Relaxed structures: LuAuO2

In LuAuO2, every Au atom was replaced by Rb or Ag. Each began in the structure of LuAuO2, and the atoms and the lattice relaxed within its symmetry.

LuAuO2 (R-3m), relaxed in HSE06 (VASP):
{"group": "R-3m", "cell": {"a": 3.483, "c": 18.186}, "sites": [["Au", "3b", 0, 0, 0.5], ["Lu", "3a", 0, 0, 0], ["O", "6c", 0, 0, 0.3886]]}

LuAuO2 (R-3m), relaxed in TM (VASP):
{"group": "R-3m", "cell": {"a": 3.444, "c": 18.355}, "sites": [["Au", "3b", 0, 0, 0.5], ["Lu", "3a", 0, 0, 0], ["O", "6c", 0, 0, 0.3889]]}

LuRbO2 (R-3m), unstable to distortion according to a learned potential, relaxed in HSE06 (VASP):
{"group": "R-3m", "cell": {"a": 3.451, "c": 21.85}, "sites": [["Lu", "3a", 0, 0, 0], ["O", "6c", 0, 0, 0.3837], ["Rb", "3b", 0, 0, 0.5]]}

LuRbO2 (R-3m), unstable to distortion according to a learned potential, relaxed in PBEsol (VASP):
{"group": "R-3m", "cell": {"a": 3.42, "c": 21.705}, "sites": [["Lu", "3a", 0, 0, 0], ["O", "6c", 0, 0, 0.3836], ["Rb", "3b", 0, 0, 0.5]]}

LuRbO2 (R-3m), unstable to distortion according to a learned potential, relaxed in r2SCAN (VASP):
{"group": "R-3m", "cell": {"a": 3.435, "c": 21.865}, "sites": [["Lu", "3a", 0, 0, 0], ["O", "6c", 0, 0, 0.3835], ["Rb", "3b", 0, 0, 0.5]]}

LuRbO2 (R-3m), unstable to distortion according to a learned potential, relaxed in TM (VASP):
{"group": "R-3m", "cell": {"a": 3.436, "c": 21.897}, "sites": [["Lu", "3a", 0, 0, 0], ["O", "6c", 0, 0, 0.3836], ["Rb", "3b", 0, 0, 0.5]]}

LuAgO2 (R-3m), relaxed in HSE06 (VASP):
{"group": "R-3m", "cell": {"a": 3.438, "c": 18.692}, "sites": [["Ag", "3b", 0, 0, 0.5], ["Lu", "3a", 0, 0, 0], ["O", "6c", 0, 0, 0.3894]]}

LuAgO2 (R-3m), relaxed in TM (VASP):
{"group": "R-3m", "cell": {"a": 3.404, "c": 18.722}, "sites": [["Ag", "3b", 0, 0, 0.5], ["Lu", "3a", 0, 0, 0], ["O", "6c", 0, 0, 0.3896]]}

LuRbO2 (R-3m), held on the lattice of LuAuO2, relaxed in HSE06 (VASP):
{"group": "R-3m", "cell": {"a": 3.483, "c": 18.187}, "sites": [["Lu", "3a", 0, 0, 0], ["O", "6c", 0, 0, 0.3782], ["Rb", "3b", 0, 0, 0.5]]}

LuRbO2 (R-3m), held on the lattice of LuAuO2, relaxed in PBEsol (VASP):
{"group": "R-3m", "cell": {"a": 3.438, "c": 18.114}, "sites": [["Lu", "3a", 0, 0, 0], ["O", "6c", 0, 0, 0.3782], ["Rb", "3b", 0, 0, 0.5]]}

LuRbO2 (R-3m), held on the lattice of LuAuO2, relaxed in r2SCAN (VASP):
{"group": "R-3m", "cell": {"a": 3.459, "c": 18.242}, "sites": [["Lu", "3a", 0, 0, 0], ["O", "6c", 0, 0, 0.3784], ["Rb", "3b", 0, 0, 0.5]]}

LuRbO2 (R-3m), held on the lattice of LuAuO2, relaxed in TM (VASP):
{"group": "R-3m", "cell": {"a": 3.445, "c": 18.354}, "sites": [["Lu", "3a", 0, 0, 0], ["O", "6c", 0, 0, 0.3787], ["Rb", "3b", 0, 0, 0.5]]}
